Relaxed structures from a DFT study of AlMe3 adsorbed on bare Ge(100), with buckled dimers (p(2×2))

They can include metastable forms and reference structures, such as a clean host or a free molecule. Learned potentials proposed many of the starting structures, and made any amorphous part.

A slab (AlC3Ge56H25), relaxed in r2SCAN+rVV10 with the first 32 atoms held:
85
Lattice="11.3135 0 0 0 11.3135 0 0 0 31" pbc="T T F"
H 3.683 0.842 5.007
H 9.322 0.855 5
H 4.815 1.974 5.007
H 10.459 1.992 5
H 0.855 3.665 5
H 6.498 3.683 5.007
H 1.992 4.802 5
H 7.63 4.815 5.007
H 3.665 6.511 5
H 9.34 6.498 5.007
H 4.802 7.649 5
H 10.472 7.63 5.007
H 0.842 9.34 5.007
H 6.511 9.322 5
H 1.974 10.472 5.007
H 7.649 10.459 5
Ge 2.828 0 5.938
Ge 8.485 0 5.938
Ge 0 2.828 5.938
Ge 5.657 2.828 5.938
Ge 2.828 5.657 5.938
Ge 8.485 5.657 5.938
Ge 0 8.485 5.938
Ge 5.657 8.485 5.938
Ge 1.414 1.414 7.353
Ge 7.071 1.414 7.353
Ge 4.243 4.243 7.353
Ge 9.899 4.243 7.353
Ge 1.414 7.071 7.353
Ge 7.071 7.071 7.353
Ge 4.243 9.899 7.353
Ge 9.899 9.899 7.353
Ge 11.306 0.013 8.759
Ge 8.525 2.784 8.762
Ge 2.781 2.876 8.755
Ge 0.002 5.655 8.766
Ge 5.644 5.664 8.76
Ge 2.873 8.445 8.761
Ge 8.445 8.525 8.761
Ge 5.677 11.293 8.756
Ge 4.227 1.429 10.054
Ge 7.1 4.235 10.084
Ge 9.87 7.099 10.099
Ge 1.42 9.868 10.081
Ge 9.914 1.386 10.262
Ge 1.394 4.264 10.261
Ge 4.271 7.056 10.263
Ge 7.058 9.913 10.269
Ge 2.839 0 11.432
Ge 5.653 2.817 11.437
Ge 8.497 5.635 11.481
Ge 0.021 8.473 11.479
Ge 11.274 2.855 11.707
Ge 2.802 5.697 11.709
Ge 5.691 8.461 11.737
Ge 8.51 11.279 11.737
Ge 1.486 1.384 12.978
Ge 7.135 1.584 13.037
Ge 4.275 4.175 12.985
Ge 1.362 7.191 13.05
Ge 4.073 9.838 13.035
Ge 9.784 4.296 13.051
Ge 7.287 7.112 13.103
Ge 9.862 9.686 13.102
Ge 6.421 4.969 13.845
Ge 0.692 10.554 13.844
Ge 5.061 0.598 13.853
Ge 3.312 2.345 14.327
Ge 10.811 6.162 14.276
Ge 8.095 3.27 14.633
Ge 2.388 8.879 14.632
Ge 8.997 7.976 14.768
H 1.081 4.612 15.41
C 0.356 5.306 15.867
H 10.952 4.746 16.465
H 0.889 6.03 16.484
H 0.237 1.876 16.555
Al 2.501 3.055 16.577
H 3.764 5.263 16.792
C 1.044 1.977 17.287
H 1.388 0.963 17.515
C 3.554 4.427 17.466
H 4.524 4.028 17.78
H 0.615 2.394 18.201
H 3.058 4.829 18.353

A slab (AlC3Ge56H25), relaxed in r2SCAN+rVV10 with the first 32 atoms held:
85
Lattice="11.3135 0 0 0 11.3135 0 0 0 31" pbc="T T F"
H 3.683 0.842 5.007
H 9.322 0.855 5
H 4.815 1.974 5.007
H 10.459 1.992 5
H 0.855 3.665 5
H 6.498 3.683 5.007
H 1.992 4.802 5
H 7.63 4.815 5.007
H 3.665 6.511 5
H 9.34 6.498 5.007
H 4.802 7.649 5
H 10.472 7.63 5.007
H 0.842 9.34 5.007
H 6.511 9.322 5
H 1.974 10.472 5.007
H 7.649 10.459 5
Ge 2.828 0 5.938
Ge 8.485 0 5.938
Ge 0 2.828 5.938
Ge 5.657 2.828 5.938
Ge 2.828 5.657 5.938
Ge 8.485 5.657 5.938
Ge 0 8.485 5.938
Ge 5.657 8.485 5.938
Ge 1.414 1.414 7.353
Ge 7.071 1.414 7.353
Ge 4.243 4.243 7.353
Ge 9.899 4.243 7.353
Ge 1.414 7.071 7.353
Ge 7.071 7.071 7.353
Ge 4.243 9.899 7.353
Ge 9.899 9.899 7.353
Ge 11.311 0.001 8.766
Ge 8.533 2.781 8.755
Ge 2.79 2.872 8.762
Ge 0.008 5.644 8.759
Ge 5.637 5.677 8.756
Ge 2.869 8.445 8.76
Ge 8.441 8.525 8.761
Ge 5.67 11.306 8.76
Ge 4.215 1.421 10.084
Ge 7.086 4.227 10.054
Ge 9.894 7.102 10.08
Ge 1.444 9.871 10.098
Ge 9.92 1.392 10.26
Ge 1.401 4.271 10.261
Ge 4.256 7.058 10.269
Ge 7.042 9.913 10.263
Ge 5.662 2.84 11.439
Ge 8.474 5.657 11.431
Ge 2.817 0.021 11.48
Ge 11.294 8.496 11.479
Ge 0.04 2.803 11.705
Ge 2.805 5.69 11.737
Ge 5.623 8.509 11.738
Ge 8.512 11.273 11.709
Ge 1.531 1.362 13.048
Ge 7.04 1.479 12.988
Ge 4.181 4.072 13.038
Ge 9.826 4.272 12.974
Ge 7.241 7.131 13.035
Ge 9.952 9.778 13.048
Ge 1.452 7.283 13.103
Ge 4.026 9.857 13.103
Ge 4.891 0.688 13.845
Ge 10.623 6.413 13.843
Ge 6.255 5.058 13.856
Ge 8.005 3.309 14.328
Ge 0.502 10.81 14.273
Ge 3.218 2.387 14.632
Ge 8.927 8.09 14.632
Ge 2.316 8.994 14.769
H 10.222 1.044 15.389
C 10.95 0.361 15.857
H 0.351 0.932 16.449
H 11.17 3.773 16.421
H 10.42 10.954 16.48
Al 8.888 2.639 16.565
H 7.574 0.475 16.906
C 10.381 3.729 17.178
H 10.06 4.761 17.356
C 7.859 1.313 17.548
H 6.929 1.748 17.927
H 10.827 3.356 18.102
H 8.407 0.909 18.403

A slab (AlC3Ge56H25), relaxed in r2SCAN+rVV10 with the first 32 atoms held:
85
Lattice="11.3135 0 0 0 11.3135 0 0 0 31" pbc="T T F"
H 3.683 0.842 5.007
H 9.322 0.855 5
H 4.815 1.974 5.007
H 10.459 1.992 5
H 0.855 3.665 5
H 6.498 3.683 5.007
H 1.992 4.802 5
H 7.63 4.815 5.007
H 3.665 6.511 5
H 9.34 6.498 5.007
H 4.802 7.649 5
H 10.472 7.63 5.007
H 0.842 9.34 5.007
H 6.511 9.322 5
H 1.974 10.472 5.007
H 7.649 10.459 5
Ge 2.828 0 5.938
Ge 8.485 0 5.938
Ge 0 2.828 5.938
Ge 5.657 2.828 5.938
Ge 2.828 5.657 5.938
Ge 8.485 5.657 5.938
Ge 0 8.485 5.938
Ge 5.657 8.485 5.938
Ge 1.414 1.414 7.353
Ge 7.071 1.414 7.353
Ge 4.243 4.243 7.353
Ge 9.899 4.243 7.353
Ge 1.414 7.071 7.353
Ge 7.071 7.071 7.353
Ge 4.243 9.899 7.353
Ge 9.899 9.899 7.353
Ge 11.306 0.013 8.761
Ge 8.527 2.784 8.758
Ge 2.783 2.874 8.764
Ge 0.016 5.643 8.758
Ge 5.642 5.667 8.758
Ge 2.869 8.445 8.759
Ge 8.447 8.523 8.758
Ge 5.662 11.309 8.763
Ge 4.219 1.442 10.091
Ge 7.089 4.224 10.071
Ge 9.888 7.089 10.073
Ge 1.435 9.882 10.081
Ge 9.926 1.403 10.264
Ge 1.394 4.261 10.275
Ge 4.249 7.043 10.262
Ge 7.055 9.919 10.254
Ge 8.524 5.611 11.429
Ge 0.035 8.46 11.446
Ge 5.664 2.835 11.472
Ge 2.833 11.308 11.478
Ge 8.484 0.005 11.71
Ge 11.301 2.839 11.742
Ge 2.813 5.67 11.743
Ge 5.655 8.483 11.699
Ge 7.205 7.029 12.966
Ge 9.939 9.784 13
Ge 1.571 1.453 13.069
Ge 7.106 1.567 13.065
Ge 4.208 4.093 13.067
Ge 9.754 4.269 13.056
Ge 1.375 7.21 13.059
Ge 4.1 9.853 13.074
Ge 4.965 0.689 13.846
Ge 6.364 4.916 13.852
Ge 0.754 10.61 13.859
Ge 10.83 6.126 14.262
Ge 9.06 7.921 14.354
Ge 3.279 2.384 14.671
Ge 8.081 3.262 14.66
Ge 2.395 8.88 14.658
H 7.38 11.187 15.935
H 0.778 4.87 16.076
C 0.011 5.645 16.108
Al 7.656 8.683 16.225
H 5.421 7.499 16.336
H 10.453 5.262 16.64
H 0.407 6.518 16.626
C 7.766 10.557 16.745
H 6.678 6.373 16.834
C 6.349 7.413 16.916
H 8.8 10.879 16.899
H 7.195 10.796 17.644
H 6.083 7.608 17.958

A slab (AlC3Ge56H25), relaxed in r2SCAN+rVV10 with the first 32 atoms held:
85
Lattice="11.3135 0 0 0 11.3135 0 0 0 31" pbc="T T F"
H 3.683 0.842 5.007
H 9.322 0.855 5
H 4.815 1.974 5.007
H 10.459 1.992 5
H 0.855 3.665 5
H 6.498 3.683 5.007
H 1.992 4.802 5
H 7.63 4.815 5.007
H 3.665 6.511 5
H 9.34 6.498 5.007
H 4.802 7.649 5
H 10.472 7.63 5.007
H 0.842 9.34 5.007
H 6.511 9.322 5
H 1.974 10.472 5.007
H 7.649 10.459 5
Ge 2.828 0 5.938
Ge 8.485 0 5.938
Ge 0 2.828 5.938
Ge 5.657 2.828 5.938
Ge 2.828 5.657 5.938
Ge 8.485 5.657 5.938
Ge 0 8.485 5.938
Ge 5.657 8.485 5.938
Ge 1.414 1.414 7.353
Ge 7.071 1.414 7.353
Ge 4.243 4.243 7.353
Ge 9.899 4.243 7.353
Ge 1.414 7.071 7.353
Ge 7.071 7.071 7.353
Ge 4.243 9.899 7.353
Ge 9.899 9.899 7.353
Ge 11.3 0.007 8.759
Ge 8.529 2.789 8.761
Ge 2.788 2.869 8.76
Ge 0.02 5.637 8.756
Ge 5.649 5.67 8.759
Ge 2.868 8.441 8.762
Ge 8.438 8.533 8.755
Ge 5.659 11.312 8.766
Ge 4.214 1.443 10.098
Ge 7.077 4.213 10.082
Ge 9.884 7.087 10.054
Ge 1.444 9.893 10.083
Ge 9.928 1.401 10.262
Ge 1.401 4.256 10.268
Ge 4.256 7.042 10.262
Ge 7.05 9.921 10.26
Ge 8.497 5.659 11.434
Ge 11.311 8.475 11.436
Ge 5.677 2.818 11.479
Ge 2.84 11.293 11.479
Ge 8.459 0.041 11.707
Ge 0.034 2.804 11.737
Ge 2.852 5.623 11.737
Ge 5.617 8.511 11.706
Ge 7.019 1.534 13.048
Ge 9.73 4.181 13.036
Ge 7.141 7.04 12.979
Ge 1.475 7.241 13.037
Ge 9.93 9.831 12.983
Ge 4.125 9.952 13.048
Ge 1.629 1.454 13.103
Ge 4.203 4.028 13.103
Ge 6.346 4.896 13.844
Ge 0.763 10.624 13.845
Ge 10.716 6.255 13.856
Ge 5.155 0.503 14.272
Ge 8.966 8.004 14.326
Ge 8.044 3.221 14.632
Ge 2.437 8.927 14.632
Ge 3.34 2.317 14.769
H 6.736 10.254 15.384
C 6.023 10.952 15.855
H 6.568 0.358 16.466
H 5.308 10.395 16.459
H 5.915 7.546 16.597
Al 8.165 8.752 16.569
H 9.417 10.971 16.724
C 6.727 7.677 17.32
C 9.228 10.144 17.416
H 7.084 6.673 17.574
H 10.208 9.756 17.715
H 6.3 8.116 18.224
H 8.749 10.556 18.306

A slab (AlC3Ge56H25), relaxed in r2SCAN+rVV10 with the first 32 atoms held:
85
Lattice="11.3135 0 0 0 11.3135 0 0 0 31" pbc="T T F"
H 3.683 0.842 5.007
H 9.322 0.855 5
H 4.815 1.974 5.007
H 10.459 1.992 5
H 0.855 3.665 5
H 6.498 3.683 5.007
H 1.992 4.802 5
H 7.63 4.815 5.007
H 3.665 6.511 5
H 9.34 6.498 5.007
H 4.802 7.649 5
H 10.472 7.63 5.007
H 0.842 9.34 5.007
H 6.511 9.322 5
H 1.974 10.472 5.007
H 7.649 10.459 5
Ge 2.828 0 5.938
Ge 8.485 0 5.938
Ge 0 2.828 5.938
Ge 5.657 2.828 5.938
Ge 2.828 5.657 5.938
Ge 8.485 5.657 5.938
Ge 0 8.485 5.938
Ge 5.657 8.485 5.938
Ge 1.414 1.414 7.353
Ge 7.071 1.414 7.353
Ge 4.243 4.243 7.353
Ge 9.899 4.243 7.353
Ge 1.414 7.071 7.353
Ge 7.071 7.071 7.353
Ge 4.243 9.899 7.353
Ge 9.899 9.899 7.353
Ge 11.312 0.002 8.766
Ge 8.533 2.781 8.755
Ge 2.787 2.873 8.76
Ge 0.007 5.644 8.761
Ge 5.637 5.678 8.756
Ge 2.869 8.445 8.76
Ge 8.441 8.523 8.762
Ge 5.67 11.305 8.758
Ge 4.21 1.419 10.078
Ge 7.086 4.228 10.053
Ge 9.892 7.098 10.086
Ge 1.442 9.87 10.098
Ge 9.922 1.393 10.26
Ge 1.4 4.271 10.264
Ge 4.256 7.057 10.269
Ge 7.043 9.912 10.261
Ge 5.654 2.841 11.426
Ge 8.474 5.648 11.442
Ge 2.818 0.019 11.479
Ge 11.291 8.498 11.481
Ge 0.041 2.801 11.71
Ge 2.805 5.691 11.738
Ge 5.623 8.508 11.738
Ge 8.511 11.274 11.703
Ge 1.538 1.361 13.049
Ge 7.041 1.492 12.965
Ge 4.183 4.072 13.034
Ge 9.836 4.273 12.993
Ge 7.241 7.132 13.04
Ge 9.952 9.786 13.049
Ge 1.457 7.289 13.103
Ge 4.032 9.861 13.103
Ge 4.904 0.692 13.839
Ge 10.627 6.425 13.846
Ge 6.257 5.057 13.857
Ge 8.005 3.307 14.33
Ge 0.505 10.813 14.274
Ge 3.226 2.386 14.632
Ge 8.927 8.097 14.632
Ge 2.32 8.999 14.769
H 10.295 1.113 15.398
C 10.96 0.365 15.862
H 7.553 0.024 16.219
H 10.372 10.966 16.442
H 0.37 0.875 16.496
Al 8.593 2.332 16.554
C 7.504 0.782 17.007
H 6.45 1.063 17.106
H 10.675 3.707 17.117
C 9.827 3.319 17.687
H 7.809 0.307 17.943
H 9.329 4.183 18.138
H 10.221 2.704 18.5

A slab (AlC3Ge56H25), relaxed in r2SCAN+rVV10 with the first 32 atoms held:
85
Lattice="11.3135 0 0 0 11.3135 0 0 0 31" pbc="T T F"
H 3.683 0.842 5.007
H 9.322 0.855 5
H 4.815 1.974 5.007
H 10.459 1.992 5
H 0.855 3.665 5
H 6.498 3.683 5.007
H 1.992 4.802 5
H 7.63 4.815 5.007
H 3.665 6.511 5
H 9.34 6.498 5.007
H 4.802 7.649 5
H 10.472 7.63 5.007
H 0.842 9.34 5.007
H 6.511 9.322 5
H 1.974 10.472 5.007
H 7.649 10.459 5
Ge 2.828 0 5.938
Ge 8.485 0 5.938
Ge 0 2.828 5.938
Ge 5.657 2.828 5.938
Ge 2.828 5.657 5.938
Ge 8.485 5.657 5.938
Ge 0 8.485 5.938
Ge 5.657 8.485 5.938
Ge 1.414 1.414 7.353
Ge 7.071 1.414 7.353
Ge 4.243 4.243 7.353
Ge 9.899 4.243 7.353
Ge 1.414 7.071 7.353
Ge 7.071 7.071 7.353
Ge 4.243 9.899 7.353
Ge 9.899 9.899 7.353
Ge 11.301 0.013 8.753
Ge 8.511 2.794 8.774
Ge 2.798 2.863 8.75
Ge 0.006 5.651 8.759
Ge 5.65 5.664 8.763
Ge 2.87 8.438 8.76
Ge 8.435 8.534 8.755
Ge 5.674 11.303 8.767
Ge 4.218 1.432 10.089
Ge 7.059 4.216 10.123
Ge 9.867 7.094 10.072
Ge 1.434 9.886 10.067
Ge 1.409 4.256 10.238
Ge 9.908 1.384 10.258
Ge 4.281 7.056 10.264
Ge 7.058 9.914 10.275
Ge 11.31 8.493 11.434
Ge 2.882 11.247 11.444
Ge 5.689 2.744 11.52
Ge 8.497 5.649 11.474
Ge 8.477 0.018 11.739
Ge 0.004 2.84 11.682
Ge 2.812 5.668 11.701
Ge 5.641 8.5 11.742
Ge 1.508 1.34 12.961
Ge 1.439 7.254 13.016
Ge 9.865 9.736 13.045
Ge 7.002 1.447 13.126
Ge 4.29 4.176 13.073
Ge 9.781 4.211 13.057
Ge 7.255 7.137 13.059
Ge 4.207 10 13.085
Ge 6.518 4.951 13.843
Ge 10.636 6.364 13.844
Ge 0.721 10.523 13.826
Ge 3.541 1.966 14.227
Ge 5.384 0.279 14.638
Ge 8.102 3.176 14.616
Ge 2.472 8.925 14.588
Ge 8.945 8.056 14.687
H 1.182 4.856 15.287
Al 3.634 4.237 15.679
H 2.07 6.295 15.83
C 1.971 5.216 15.956
C 2.691 2.206 16.15
H 1.654 2.534 16.142
H 2.718 1.125 16.309
H 5.765 5.296 16.715
H 5.862 3.54 16.811
C 5.175 4.387 16.868
H 3.216 2.586 17.04
H 1.645 5.032 16.986
H 4.793 4.441 17.895

A slab (AlC3Ge56H25), relaxed in r2SCAN+rVV10 with the first 32 atoms held:
85
Lattice="11.3135 0 0 0 11.3135 0 0 0 31" pbc="T T F"
H 3.683 0.842 5.007
H 9.322 0.855 5
H 4.815 1.974 5.007
H 10.459 1.992 5
H 0.855 3.665 5
H 6.498 3.683 5.007
H 1.992 4.802 5
H 7.63 4.815 5.007
H 3.665 6.511 5
H 9.34 6.498 5.007
H 4.802 7.649 5
H 10.472 7.63 5.007
H 0.842 9.34 5.007
H 6.511 9.322 5
H 1.974 10.472 5.007
H 7.649 10.459 5
Ge 2.828 0 5.938
Ge 8.485 0 5.938
Ge 0 2.828 5.938
Ge 5.657 2.828 5.938
Ge 2.828 5.657 5.938
Ge 8.485 5.657 5.938
Ge 0 8.485 5.938
Ge 5.657 8.485 5.938
Ge 1.414 1.414 7.353
Ge 7.071 1.414 7.353
Ge 4.243 4.243 7.353
Ge 9.899 4.243 7.353
Ge 1.414 7.071 7.353
Ge 7.071 7.071 7.353
Ge 4.243 9.899 7.353
Ge 9.899 9.899 7.353
Ge 11.311 0.001 8.766
Ge 8.532 2.781 8.755
Ge 2.789 2.873 8.761
Ge 0.008 5.644 8.759
Ge 5.637 5.677 8.757
Ge 2.869 8.445 8.76
Ge 8.441 8.525 8.762
Ge 5.67 11.306 8.76
Ge 4.214 1.421 10.084
Ge 7.086 4.227 10.054
Ge 9.894 7.101 10.081
Ge 1.443 9.871 10.098
Ge 9.92 1.392 10.26
Ge 1.401 4.271 10.262
Ge 4.256 7.057 10.269
Ge 7.042 9.913 10.263
Ge 5.661 2.839 11.438
Ge 8.474 5.656 11.432
Ge 2.817 0.021 11.48
Ge 11.293 8.496 11.479
Ge 0.039 2.802 11.706
Ge 2.804 5.69 11.738
Ge 5.622 8.509 11.738
Ge 8.511 11.273 11.708
Ge 1.531 1.361 13.048
Ge 7.039 1.48 12.986
Ge 4.181 4.072 13.038
Ge 9.827 4.272 12.977
Ge 7.24 7.131 13.036
Ge 9.951 9.778 13.048
Ge 1.452 7.284 13.103
Ge 4.026 9.858 13.103
Ge 4.892 0.688 13.845
Ge 10.622 6.415 13.844
Ge 6.254 5.058 13.856
Ge 8.003 3.309 14.328
Ge 0.501 10.81 14.273
Ge 3.218 2.386 14.632
Ge 8.926 8.091 14.632
Ge 2.316 8.995 14.769
H 10.225 1.049 15.387
C 10.947 0.36 15.857
H 0.348 0.925 16.454
H 11.111 3.769 16.515
H 10.411 10.953 16.474
Al 8.844 2.599 16.569
H 7.545 0.413 16.813
C 10.307 3.686 17.253
C 7.798 1.238 17.485
H 9.968 4.706 17.463
H 6.851 1.653 17.843
H 10.739 3.284 18.172
H 8.322 0.818 18.347

A slab (AlC3Ge56H25), relaxed in r2SCAN+rVV10 with the first 32 atoms held:
85
Lattice="11.3135 0 0 0 11.3135 0 0 0 31" pbc="T T F"
H 3.683 0.842 5.007
H 9.322 0.855 5
H 4.815 1.974 5.007
H 10.459 1.992 5
H 0.855 3.665 5
H 6.498 3.683 5.007
H 1.992 4.802 5
H 7.63 4.815 5.007
H 3.665 6.511 5
H 9.34 6.498 5.007
H 4.802 7.649 5
H 10.472 7.63 5.007
H 0.842 9.34 5.007
H 6.511 9.322 5
H 1.974 10.472 5.007
H 7.649 10.459 5
Ge 2.828 0 5.938
Ge 8.485 0 5.938
Ge 0 2.828 5.938
Ge 5.657 2.828 5.938
Ge 2.828 5.657 5.938
Ge 8.485 5.657 5.938
Ge 0 8.485 5.938
Ge 5.657 8.485 5.938
Ge 1.414 1.414 7.353
Ge 7.071 1.414 7.353
Ge 4.243 4.243 7.353
Ge 9.899 4.243 7.353
Ge 1.414 7.071 7.353
Ge 7.071 7.071 7.353
Ge 4.243 9.899 7.353
Ge 9.899 9.899 7.353
Ge 11.3 0.009 8.758
Ge 8.528 2.791 8.762
Ge 2.788 2.869 8.76
Ge 0.019 5.636 8.756
Ge 5.649 5.67 8.76
Ge 2.869 8.441 8.761
Ge 8.437 8.533 8.755
Ge 5.658 11.312 8.766
Ge 4.213 1.444 10.098
Ge 7.078 4.216 10.086
Ge 9.883 7.086 10.053
Ge 1.445 9.895 10.079
Ge 9.927 1.402 10.261
Ge 1.4 4.256 10.268
Ge 4.256 7.042 10.263
Ge 7.048 9.92 10.26
Ge 8.495 5.665 11.441
Ge 0.001 8.473 11.428
Ge 5.677 2.817 11.481
Ge 2.837 11.296 11.478
Ge 8.458 0.04 11.704
Ge 0.032 2.806 11.738
Ge 2.85 5.623 11.738
Ge 5.614 8.513 11.709
Ge 7.018 1.53 13.048
Ge 9.728 4.183 13.039
Ge 7.133 7.04 12.991
Ge 1.472 7.242 13.035
Ge 9.927 9.823 12.968
Ge 4.118 9.953 13.047
Ge 1.624 1.452 13.102
Ge 4.198 4.025 13.103
Ge 6.341 4.89 13.845
Ge 0.752 10.622 13.84
Ge 10.712 6.257 13.858
Ge 5.151 0.502 14.271
Ge 8.962 8.007 14.33
Ge 8.041 3.218 14.632
Ge 2.43 8.928 14.632
Ge 3.335 2.315 14.77
H 6.685 10.206 15.381
C 6.013 10.943 15.853
H 9.415 11.256 16.276
H 6.594 0.34 16.441
H 5.292 10.421 16.48
Al 8.334 8.959 16.552
H 6.222 7.602 17.034
C 9.43 10.489 17.057
H 10.476 10.192 17.185
C 7.062 7.961 17.634
H 9.102 10.959 17.988
H 7.537 7.077 18.072
H 6.658 8.559 18.454

A slab (AlC3Ge56H25), relaxed in r2SCAN+rVV10 with the first 32 atoms held:
85
Lattice="11.3135 0 0 0 11.3135 0 0 0 31" pbc="T T F"
H 3.683 0.842 5.007
H 9.322 0.855 5
H 4.815 1.974 5.007
H 10.459 1.992 5
H 0.855 3.665 5
H 6.498 3.683 5.007
H 1.992 4.802 5
H 7.63 4.815 5.007
H 3.665 6.511 5
H 9.34 6.498 5.007
H 4.802 7.649 5
H 10.472 7.63 5.007
H 0.842 9.34 5.007
H 6.511 9.322 5
H 1.974 10.472 5.007
H 7.649 10.459 5
Ge 2.828 0 5.938
Ge 8.485 0 5.938
Ge 0 2.828 5.938
Ge 5.657 2.828 5.938
Ge 2.828 5.657 5.938
Ge 8.485 5.657 5.938
Ge 0 8.485 5.938
Ge 5.657 8.485 5.938
Ge 1.414 1.414 7.353
Ge 7.071 1.414 7.353
Ge 4.243 4.243 7.353
Ge 9.899 4.243 7.353
Ge 1.414 7.071 7.353
Ge 7.071 7.071 7.353
Ge 4.243 9.899 7.353
Ge 9.899 9.899 7.353
Ge 11.307 0.005 8.762
Ge 8.521 2.793 8.757
Ge 2.788 2.868 8.761
Ge 0.013 5.648 8.758
Ge 5.644 5.67 8.762
Ge 2.874 8.438 8.76
Ge 8.444 8.527 8.763
Ge 5.668 11.301 8.756
Ge 4.236 1.436 10.075
Ge 7.088 4.226 10.083
Ge 9.884 7.087 10.08
Ge 1.442 9.874 10.084
Ge 9.913 1.398 10.25
Ge 1.401 4.271 10.26
Ge 4.259 7.052 10.273
Ge 7.042 9.916 10.264
Ge 2.834 0.01 11.457
Ge 5.623 2.859 11.454
Ge 8.443 5.706 11.453
Ge 11.309 8.486 11.47
Ge 8.488 0 11.71
Ge 11.311 2.828 11.7
Ge 2.832 5.647 11.736
Ge 5.662 8.482 11.735
Ge 1.565 1.442 13.034
Ge 7.02 1.521 13.011
Ge 9.755 4.261 13
Ge 4.262 4.11 13.053
Ge 7.202 7.062 13.06
Ge 1.441 7.223 13.066
Ge 9.863 9.747 13.054
Ge 4.07 9.858 13.064
Ge 10.598 6.395 13.849
Ge 4.882 0.699 13.857
Ge 0.685 10.625 13.851
Ge 6.104 5.214 14.254
Ge 7.825 3.393 14.393
Ge 3.237 2.432 14.642
Ge 8.886 8.063 14.653
Ge 2.374 8.924 14.685
H 10.157 0.712 15.436
Al 9.639 3.164 16.009
H 0.3 1.532 16.059
C 5.619 5.704 16.099
H 4.863 6.491 16.068
C 10.529 1.429 16.172
H 5.214 4.837 16.62
H 6.498 6.074 16.628
H 9.623 5.622 16.853
H 11.233 4.906 16.997
C 10.162 4.703 17.09
H 10.349 1.006 17.166
H 9.982 4.483 18.148

A slab (AlC3Ge56H25), relaxed in r2SCAN+rVV10 with the first 32 atoms held:
85
Lattice="11.3135 0 0 0 11.3135 0 0 0 31" pbc="T T F"
H 3.683 0.842 5.007
H 9.322 0.855 5
H 4.815 1.974 5.007
H 10.459 1.992 5
H 0.855 3.665 5
H 6.498 3.683 5.007
H 1.992 4.802 5
H 7.63 4.815 5.007
H 3.665 6.511 5
H 9.34 6.498 5.007
H 4.802 7.649 5
H 10.472 7.63 5.007
H 0.842 9.34 5.007
H 6.511 9.322 5
H 1.974 10.472 5.007
H 7.649 10.459 5
Ge 2.828 0 5.938
Ge 8.485 0 5.938
Ge 0 2.828 5.938
Ge 5.657 2.828 5.938
Ge 2.828 5.657 5.938
Ge 8.485 5.657 5.938
Ge 0 8.485 5.938
Ge 5.657 8.485 5.938
Ge 1.414 1.414 7.353
Ge 7.071 1.414 7.353
Ge 4.243 4.243 7.353
Ge 9.899 4.243 7.353
Ge 1.414 7.071 7.353
Ge 7.071 7.071 7.353
Ge 4.243 9.899 7.353
Ge 9.899 9.899 7.353
Ge 11.308 0.005 8.763
Ge 8.523 2.79 8.757
Ge 2.785 2.87 8.757
Ge 0.014 5.649 8.76
Ge 5.642 5.672 8.758
Ge 2.874 8.44 8.765
Ge 8.443 8.529 8.758
Ge 5.664 11.299 8.76
Ge 4.22 1.432 10.075
Ge 7.085 4.227 10.073
Ge 9.881 7.093 10.075
Ge 1.439 9.874 10.092
Ge 9.917 1.396 10.253
Ge 1.406 4.27 10.263
Ge 4.262 7.051 10.275
Ge 7.043 9.908 10.263
Ge 5.616 2.859 11.436
Ge 8.453 5.698 11.434
Ge 2.827 0.007 11.477
Ge 11.306 8.485 11.476
Ge 0.004 2.829 11.704
Ge 2.843 5.644 11.743
Ge 5.67 8.471 11.743
Ge 8.484 11.31 11.705
Ge 7.03 1.539 12.982
Ge 9.774 4.285 12.979
Ge 1.561 1.458 13.073
Ge 4.278 4.1 13.057
Ge 7.214 7.037 13.057
Ge 1.451 7.224 13.068
Ge 9.857 9.753 13.071
Ge 4.089 9.863 13.068
Ge 4.912 0.704 13.854
Ge 10.61 6.402 13.853
Ge 0.686 10.628 13.851
Ge 6.14 5.175 14.262
Ge 7.924 3.39 14.351
Ge 3.266 2.429 14.658
Ge 8.885 8.049 14.657
Ge 2.377 8.936 14.669
C 5.652 5.66 16.108
H 4.876 6.427 16.076
H 8.672 11.093 16.133
Al 9.069 2.285 16.232
H 0.235 2.822 16.15
H 5.269 4.786 16.633
H 6.523 6.054 16.632
H 7.264 0.553 16.829
C 8.357 0.571 16.825
C 10.738 3.082 16.844
H 10.693 4.174 16.864
H 8.709 0.281 17.818
H 11.044 2.733 17.833

A slab (Ge56H16), relaxed in r2SCAN+rVV10 with the first 32 atoms held:
72
Lattice="11.3135 0 0 0 11.3135 0 0 0 27" pbc="T T F"
H 3.683 0.842 5.007
H 9.322 0.855 5
H 4.815 1.974 5.007
H 10.459 1.992 5
H 0.855 3.665 5
H 6.498 3.683 5.007
H 1.992 4.802 5
H 7.63 4.815 5.007
H 3.665 6.511 5
H 9.34 6.498 5.007
H 4.802 7.649 5
H 10.472 7.63 5.007
H 0.842 9.34 5.007
H 6.511 9.322 5
H 1.974 10.472 5.007
H 7.649 10.459 5
Ge 2.828 0 5.938
Ge 8.485 0 5.938
Ge 0 2.828 5.938
Ge 5.657 2.828 5.938
Ge 2.828 5.657 5.938
Ge 8.485 5.657 5.938
Ge 0 8.485 5.938
Ge 5.657 8.485 5.938
Ge 1.414 1.414 7.353
Ge 7.071 1.414 7.353
Ge 4.243 4.243 7.353
Ge 9.899 4.243 7.353
Ge 1.414 7.071 7.353
Ge 7.071 7.071 7.353
Ge 4.243 9.899 7.353
Ge 9.899 9.899 7.353
Ge 11.293 0.014 8.758
Ge 8.52 2.792 8.76
Ge 2.798 2.858 8.756
Ge 0.006 5.651 8.764
Ge 5.644 5.676 8.759
Ge 2.865 8.451 8.761
Ge 8.439 8.531 8.763
Ge 5.676 11.295 8.763
Ge 4.236 1.427 10.085
Ge 7.085 4.235 10.08
Ge 9.877 7.099 10.09
Ge 1.426 9.893 10.079
Ge 1.406 4.251 10.246
Ge 9.896 1.381 10.262
Ge 4.274 7.074 10.263
Ge 7.057 9.913 10.282
Ge 5.72 2.778 11.463
Ge 8.496 5.649 11.474
Ge 0.014 8.482 11.474
Ge 2.885 11.257 11.463
Ge 11.3 2.836 11.688
Ge 2.821 5.668 11.689
Ge 8.466 0.015 11.757
Ge 5.642 8.502 11.757
Ge 1.448 1.343 13.032
Ge 4.303 4.196 13.032
Ge 7.001 1.494 13.115
Ge 9.755 4.195 13.069
Ge 7.235 7.108 13.063
Ge 1.458 7.214 13.066
Ge 9.851 9.728 13.064
Ge 4.161 9.967 13.115
Ge 3.66 1.982 13.842
Ge 10.633 6.333 13.841
Ge 6.474 4.929 13.852
Ge 0.715 10.485 13.854
Ge 5.32 0.334 14.612
Ge 8.079 3.184 14.661
Ge 8.943 8.019 14.674
Ge 2.47 8.889 14.659
